Relaxed crystal structures

Pt2Sn2TeS (P21), relaxed in r2SCAN+rVV10:
{"group": "P2_1", "cell": {"a": 6.396, "b": 6.321, "c": 6.326, "beta": 91.35}, "sites": [["Pt", "2a", 0.2554, 0.012, 0.0029], ["Pt", "2a", 0.7509, 0, 0.494], ["Sn", "2a", 0.8822, 0.6303, 0.6272], ["Sn", "2a", 0.1336, 0.625, 0.1172], ["Te", "2a", 0.621, 0.3805, 0.3728], ["S", "2a", 0.3611, 0.3856, 0.8807]]}

PtSnTe (Pca21), relaxed in r2SCAN+rVV10:
{"group": "Pca2_1", "cell": {"a": 6.513, "b": 6.538, "c": 6.499}, "sites": [["Pt", "4a", 1.004, 0.2458, 0], ["Sn", "4a", 0.629, 0.8813, 0.6302], ["Te", "4a", 0.3754, 0.6285, 0.3773]]}

Zr2Co2SnTe (P-4m2), relaxed in r2SCAN+rVV10:
{"group": "P-4m2", "cell": {"a": 4.281, "c": 6.052}, "sites": [["Sn", "1a", 0, 0, 0], ["Te", "1c", 0.5, 0.5, 0.5], ["Zr", "1b", 0.5, 0.5, 0], ["Zr", "1d", 0, 0, 0.5], ["Co", "2g", 0, 0.5, 0.2613]]}

Nb2Fe2SnTe (P-4m2), relaxed in r2SCAN+rVV10:
{"group": "P-4m2", "cell": {"a": 4.18, "c": 5.914}, "sites": [["Sn", "1a", 0, 0, 0], ["Te", "1c", 0.5, 0.5, 0.5], ["Nb", "1b", 0.5, 0.5, 0], ["Nb", "1d", 0, 0, 0.5], ["Fe", "2g", 0, 0.5, 0.2612]]}

Ti2Co2SnTe (P-4m2), relaxed in r2SCAN+rVV10:
{"group": "P-4m2", "cell": {"a": 4.13, "c": 5.844}, "sites": [["Sn", "1a", 0, 0, 0], ["Te", "1c", 0.5, 0.5, 0.5], ["Ti", "1b", 0.5, 0.5, 0], ["Ti", "1d", 0, 0, 0.5], ["Co", "2g", 0, 0.5, 0.2617]]}

Hf2Co2SnTe (P-4m2), relaxed in r2SCAN+rVV10:
{"group": "P-4m2", "cell": {"a": 4.254, "c": 6.013}, "sites": [["Sn", "1a", 0, 0, 0], ["Te", "1c", 0.5, 0.5, 0.5], ["Hf", "1b", 0.5, 0.5, 0], ["Hf", "1d", 0, 0, 0.5], ["Co", "2g", 0, 0.5, 0.2615]]}

Ti2Co2SnTe (I-42d), relaxed in r2SCAN+rVV10:
{"group": "I-42d", "cell": {"a": 5.839, "c": 11.695}, "sites": [["Ti", "8c", 0, 0, 0.2464], ["Co", "8d", 0.2615, 0.25, 0.125], ["Sn", "4a", 0, 0, 0], ["Te", "4b", 0, 0, 0.5]]}

Ta2Fe2SnTe (P-4m2), relaxed in r2SCAN+rVV10:
{"group": "P-4m2", "cell": {"a": 4.173, "c": 5.901}, "sites": [["Sn", "1a", 0, 0, 0], ["Te", "1c", 0.5, 0.5, 0.5], ["Ta", "1b", 0.5, 0.5, 0], ["Ta", "1d", 0, 0, 0.5], ["Fe", "2g", 0, 0.5, 0.2613]]}

ZrNbFeCoSnTe (R3m), relaxed in r2SCAN+rVV10:
{"group": "R3m", "cell": {"a": 4.232, "c": 20.7}, "sites": [["Sn", "3a", 0, 0, 0], ["Fe", "3a", 0, 0, 0.1327], ["Nb", "3a", 0, 0, 0.2517], ["Te", "3a", 0, 0, 0.5012], ["Co", "3a", 0, 0, 0.621], ["Zr", "3a", 0, 0, 0.7505]]}

Zr2Co2SnTe (I-42d), relaxed in r2SCAN+rVV10:
{"group": "I-42d", "cell": {"a": 6.05, "c": 12.122}, "sites": [["Zr", "8c", 0, 0, 0.2462], ["Co", "8d", 0.2612, 0.25, 0.125], ["Sn", "4a", 0, 0, 0], ["Te", "4b", 0, 0, 0.5]]}

Sc2Ni2SnTe (P-4m2), relaxed in r2SCAN+rVV10:
{"group": "P-4m2", "cell": {"a": 4.294, "c": 6.062}, "sites": [["Sn", "1a", 0, 0, 0], ["Te", "1c", 0.5, 0.5, 0.5], ["Sc", "1b", 0.5, 0.5, 0], ["Sc", "1d", 0, 0, 0.5], ["Ni", "2g", 0, 0.5, 0.2572]]}

Zr2Co2SnTe (R3m), relaxed in r2SCAN+rVV10:
{"group": "R3m", "cell": {"a": 4.287, "c": 20.947}, "sites": [["Sn", "3a", 0, 0, 0], ["Co", "3a", 0, 0, 0.1271], ["Zr", "3a", 0, 0, 0.2532], ["Te", "3a", 0, 0, 0.5015], ["Co", "3a", 0, 0, 0.6245], ["Zr", "3a", 0, 0, 0.7473]]}

Zr2Co2SnTe (Pmc21), relaxed in r2SCAN+rVV10:
{"group": "Pmc2_1", "cell": {"a": 4.21, "b": 7.405, "c": 6.863}, "sites": [["Zr", "2a", 0, 0.4652, 0.01], ["Co", "2a", 0, 0.8177, 0.1432], ["Sn", "2a", 0, 0.8479, 0.7708], ["Zr", "2b", 0.5, 0.0412, 1.0009], ["Co", "2b", 0.5, 0.6745, 0.8781], ["Te", "2b", 0.5, 0.6518, 0.243]]}
